Relaxed surfaces of PrRh2P2 (P4/nmm)

Miller indices refer to the conventional cell with roughly a = 4.2 Å, c = 9.6 Å. A slab's termination, or an adsorbate's site, needn't be the most stable one. Unless it was free, the lattice is the bulk crystal's, which may come from another functional.

A (001) slab (8 P, 4 Pr and 8 Rh atoms), relaxed in RPBE with the first 11 atoms held:
20
Lattice="5.953 0 0 0 5.953 0 0 0 25.2452" pbc="T T F"
P 1.488 0 6.625
Pr 4.465 0 7.69
Pr 1.488 2.976 7.69
Rh 4.465 2.976 9
Rh 1.488 0 9.052
P 0 1.488 10.041
P 2.976 1.488 10.041
P 0 4.465 10.041
P 2.976 4.465 10.041
Rh 4.465 0 11.118
Rh 1.488 2.976 11.118
Pr 1.488 0 12.328
Pr 4.465 2.976 12.374
P 4.465 0 13.618
P 1.488 2.976 13.618
Rh 3.008 1.519 14.747
Rh 5.922 1.519 14.747
Rh 3.008 4.434 14.747
Rh 5.922 4.434 14.747
P 4.465 2.976 15.784

A (001) slab with H added as an adsorbate (1 H, 16 P, 8 Pr and 16 Rh atoms), relaxed in RPBE with the first 18 atoms held:
41
Lattice="5.953 5.953 0 -5.953 5.953 0 0 0 25.2452" pbc="T T F"
P -1.488 2.976 6.945
P -1.488 8.929 6.945
Rh -0.032 1.52 7.982
Rh -2.945 4.433 7.982
Rh -0.032 4.433 7.982
Rh 3.008 4.433 7.982
Rh -2.945 7.473 7.982
Rh -0.032 7.473 7.982
Rh 3.008 7.473 7.982
Rh -0.032 10.386 7.982
P 1.488 2.976 9.116
P -1.488 5.953 9.116
P 4.465 5.953 9.116
P 1.488 8.929 9.116
Pr -1.488 2.976 10.365
Pr -4.465 5.953 10.365
Pr 1.488 5.953 10.365
Pr -1.488 8.929 10.365
Rh 1.497 2.976 11.599
Rh 4.464 5.944 11.599
Rh -1.489 5.962 11.599
Rh 1.479 8.929 11.599
P -0.008 1.495 12.672
P -2.969 4.456 12.672
P -0.005 4.46 12.67
P 2.969 4.472 12.681
P -2.983 7.434 12.681
P 0.007 7.434 12.681
P 2.988 7.452 12.673
P 0.008 10.425 12.681
Rh -4.464 5.954 13.662
Rh 1.489 5.954 13.662
Rh -1.488 8.93 13.69
Rh -1.485 2.979 13.789
Pr 1.466 2.978 15.028
Pr -1.487 5.93 15.028
Pr 4.466 5.97 15.027
Pr 1.506 8.93 15.027
H -1.434 3.03 15.508
P -4.466 5.952 16.081
P 1.49 5.955 16.081

A (001) slab with H added as an adsorbate (1 H, 16 P, 8 Pr and 16 Rh atoms), relaxed in RPBE with the first 18 atoms held:
41
Lattice="5.953 5.953 0 -5.953 5.953 0 0 0 25.2452" pbc="T T F"
P -1.488 2.976 6.945
P -1.488 8.929 6.945
Rh -0.032 1.52 7.982
Rh -2.945 4.433 7.982
Rh -0.032 4.433 7.982
Rh 3.008 4.433 7.982
Rh -2.945 7.473 7.982
Rh -0.032 7.473 7.982
Rh 3.008 7.473 7.982
Rh -0.032 10.386 7.982
P 1.488 2.976 9.116
P -1.488 5.953 9.116
P 4.465 5.953 9.116
P 1.488 8.929 9.116
Pr -1.488 2.976 10.365
Pr -4.465 5.953 10.365
Pr 1.488 5.953 10.365
Pr -1.488 8.929 10.365
Rh 1.49 2.958 11.594
Rh 4.487 5.947 11.6
Rh -1.507 5.955 11.594
Rh 1.483 8.951 11.6
P -0.002 4.462 12.644
P 2.967 7.432 12.645
P 0.027 1.459 12.7
P -3.006 4.492 12.7
P 2.977 4.464 12.653
P -2.984 7.434 12.714
P 0 7.442 12.653
P 0.026 10.443 12.733
Rh 1.484 5.949 13.621
Rh -1.497 2.968 13.671
Rh -1.487 8.931 13.699
Rh -4.45 5.968 13.775
Pr 1.462 3.077 14.959
Pr -1.387 5.926 14.959
Pr 4.386 5.959 14.997
Pr 1.494 8.851 14.997
P 1.462 5.926 16.084
P -4.689 5.729 16.203
H -3.9 6.518 17.13

A (001) slab with H added as an adsorbate (1 H, 16 P, 8 Pr and 16 Rh atoms), relaxed in RPBE with the first 22 atoms held:
41
Lattice="5.953 5.953 0 -5.953 5.953 0 0 0 25.2452" pbc="T T F"
P -4.465 5.953 6.625
P 1.488 5.953 6.625
Pr 1.488 2.976 7.69
Pr -1.488 5.953 7.69
Pr 4.465 5.953 7.69
Pr 1.488 8.929 7.69
Rh -1.488 2.976 9
Rh -1.488 8.929 9
Rh -4.465 5.953 9.052
Rh 1.488 5.953 9.052
P 0 1.488 10.041
P -2.976 4.465 10.041
P 0 4.465 10.041
P 2.976 4.465 10.041
P -2.976 7.441 10.041
P 0 7.441 10.041
P 2.976 7.441 10.041
P 0 10.418 10.041
Rh 1.488 2.976 11.118
Rh -1.488 5.953 11.118
Rh 4.465 5.953 11.118
Rh 1.488 8.929 11.118
Pr -4.467 5.95 12.319
Pr 1.491 5.956 12.315
Pr -1.488 2.976 12.361
Pr -1.486 8.932 12.359
P 1.485 3.006 13.599
P 4.446 5.95 13.604
P -1.459 5.95 13.599
P 1.485 8.91 13.604
Rh -0.046 4.419 14.742
Rh 3.025 4.409 14.739
Rh -0.056 7.49 14.739
Rh 3.035 7.5 14.736
Rh 0.007 1.485 14.772
Rh -2.98 4.472 14.772
Rh -2.991 7.426 14.771
Rh -0.012 10.405 14.769
H -4.315 6.102 15.001
P -1.483 2.981 15.792
P -1.491 8.927 15.798

A (001) slab with N added as an adsorbate (1 N, 16 P, 8 Pr and 16 Rh atoms), relaxed in RPBE with the first 18 atoms held:
41
Lattice="5.953 5.953 0 -5.953 5.953 0 0 0 25.2452" pbc="T T F"
P -1.488 2.976 6.945
P -1.488 8.929 6.945
Rh -0.032 1.52 7.982
Rh -2.945 4.433 7.982
Rh -0.032 4.433 7.982
Rh 3.008 4.433 7.982
Rh -2.945 7.473 7.982
Rh -0.032 7.473 7.982
Rh 3.008 7.473 7.982
Rh -0.032 10.386 7.982
P 1.488 2.976 9.116
P -1.488 5.953 9.116
P 4.465 5.953 9.116
P 1.488 8.929 9.116
Pr -1.488 2.976 10.365
Pr -4.465 5.953 10.365
Pr 1.488 5.953 10.365
Pr -1.488 8.929 10.365
Rh 1.497 2.94 11.617
Rh 4.501 5.944 11.617
Rh -1.517 5.97 11.587
Rh 1.471 8.958 11.587
P 0.001 4.485 12.633
P 2.956 7.44 12.633
P -0.012 7.453 12.647
P 0.067 1.421 12.728
P -2.989 4.477 12.658
P 2.978 4.463 12.661
P -2.992 7.421 12.768
P 0.02 10.433 12.768
Rh -1.469 2.958 13.634
Rh 1.477 5.964 13.616
Rh -1.484 8.926 13.727
Rh -4.439 5.927 13.888
Pr 1.491 3.116 14.995
Pr -1.453 5.9 15.034
Pr 4.326 5.951 14.995
Pr 1.541 8.894 15.034
N -3.6 5.088 15.892
P 1.479 5.962 16.085
P -4.771 6.259 16.285

A (001) slab with N added as an adsorbate (1 N, 16 P, 8 Pr and 16 Rh atoms), relaxed in RPBE with the first 18 atoms held:
41
Lattice="5.953 5.953 0 -5.953 5.953 0 0 0 25.2452" pbc="T T F"
P -1.488 2.976 6.945
P -1.488 8.929 6.945
Rh -0.032 1.52 7.982
Rh -2.945 4.433 7.982
Rh -0.032 4.433 7.982
Rh 3.008 4.433 7.982
Rh -2.945 7.473 7.982
Rh -0.032 7.473 7.982
Rh 3.008 7.473 7.982
Rh -0.032 10.386 7.982
P 1.488 2.976 9.116
P -1.488 5.953 9.116
P 4.465 5.953 9.116
P 1.488 8.929 9.116
Pr -1.488 2.976 10.365
Pr -4.465 5.953 10.365
Pr 1.488 5.953 10.365
Pr -1.488 8.929 10.365
Rh 1.551 2.976 11.606
Rh 4.471 5.929 11.604
Rh -1.482 5.977 11.604
Rh 1.453 8.929 11.591
P 0.037 1.479 12.628
P -3.019 4.495 12.607
P 0.037 4.474 12.628
P 2.934 7.411 12.607
P -0.006 7.432 12.722
P -0.006 10.427 12.722
P 2.988 4.485 12.75
P -2.965 7.421 12.75
Rh -1.486 2.976 13.586
Rh -4.475 5.928 13.746
Rh 1.478 5.978 13.746
Rh -1.48 8.929 13.751
Pr 1.491 2.976 15.024
Pr 1.658 8.929 15.214
Pr -1.544 5.478 15.291
Pr 4.409 6.428 15.291
N -1.946 2.976 15.634
P 1.418 5.882 16.153
P -4.535 6.024 16.153

A (001) slab with N added as an adsorbate (1 N, 16 P, 8 Pr and 16 Rh atoms), relaxed in RPBE with the first 18 atoms held:
41
Lattice="5.953 5.953 0 -5.953 5.953 0 0 0 25.2452" pbc="T T F"
P -1.488 2.976 6.945
P -1.488 8.929 6.945
Rh -0.032 1.52 7.982
Rh -2.945 4.433 7.982
Rh -0.032 4.433 7.982
Rh 3.008 4.433 7.982
Rh -2.945 7.473 7.982
Rh -0.032 7.473 7.982
Rh 3.008 7.473 7.982
Rh -0.032 10.386 7.982
P 1.488 2.976 9.116
P -1.488 5.953 9.116
P 4.465 5.953 9.116
P 1.488 8.929 9.116
Pr -1.488 2.976 10.365
Pr -4.465 5.953 10.365
Pr 1.488 5.953 10.365
Pr -1.488 8.929 10.365
Rh 1.512 2.974 11.59
Rh 4.463 5.91 11.609
Rh -1.491 5.976 11.59
Rh 1.445 8.927 11.609
P 0.021 1.465 12.627
P -2.999 4.485 12.627
P 0.024 4.488 12.594
P 2.96 7.424 12.632
P 2.971 4.462 12.736
P -2.971 7.447 12.699
P -0.003 7.436 12.736
P 0.007 10.424 12.75
Rh -1.492 2.973 13.618
Rh 1.461 5.926 13.73
Rh -4.433 5.985 13.729
Rh -1.491 8.927 13.752
Pr 4.467 6.074 15.07
Pr 1.609 8.932 15.07
Pr 1.172 3.007 15.29
Pr -1.457 5.637 15.29
N -1.14 3.325 15.636
P -4.503 5.914 16.13
P 1.584 6.049 16.138

A (001) slab (16 P, 8 Pr and 16 Rh atoms), relaxed in RPBE with the first 18 atoms held:
40
Lattice="5.953 5.953 0 -5.953 5.953 0 0 0 25.2452" pbc="T T F"
P -1.488 2.976 6.945
P -1.488 8.929 6.945
Rh -0.032 1.52 7.982
Rh -2.945 4.433 7.982
Rh -0.032 4.433 7.982
Rh 3.008 4.433 7.982
Rh -2.945 7.473 7.982
Rh -0.032 7.473 7.982
Rh 3.008 7.473 7.982
Rh -0.032 10.386 7.982
P 1.488 2.976 9.116
P -1.488 5.953 9.116
P 4.465 5.953 9.116
P 1.488 8.929 9.116
Pr -1.488 2.976 10.365
Pr -4.465 5.953 10.365
Pr 1.488 5.953 10.365
Pr -1.488 8.929 10.365
Rh 1.488 2.975 11.599
Rh -1.487 5.953 11.599
Rh 4.466 5.954 11.599
Rh 1.488 8.928 11.599
P 0.009 1.479 12.679
P -2.987 4.475 12.676
P 0.01 4.474 12.678
P 2.967 4.475 12.676
P -2.986 7.431 12.677
P 0.01 7.432 12.679
P 2.967 7.431 12.678
P 0.01 10.427 12.677
Rh -1.489 2.978 13.7
Rh -4.464 5.952 13.677
Rh 1.489 5.952 13.677
Rh -1.489 8.93 13.7
Pr 1.488 2.975 15.022
Pr -1.486 5.953 15.022
Pr 4.466 5.953 15.022
Pr 1.488 8.928 15.022
P -4.469 5.958 16.098
P 1.483 5.958 16.098
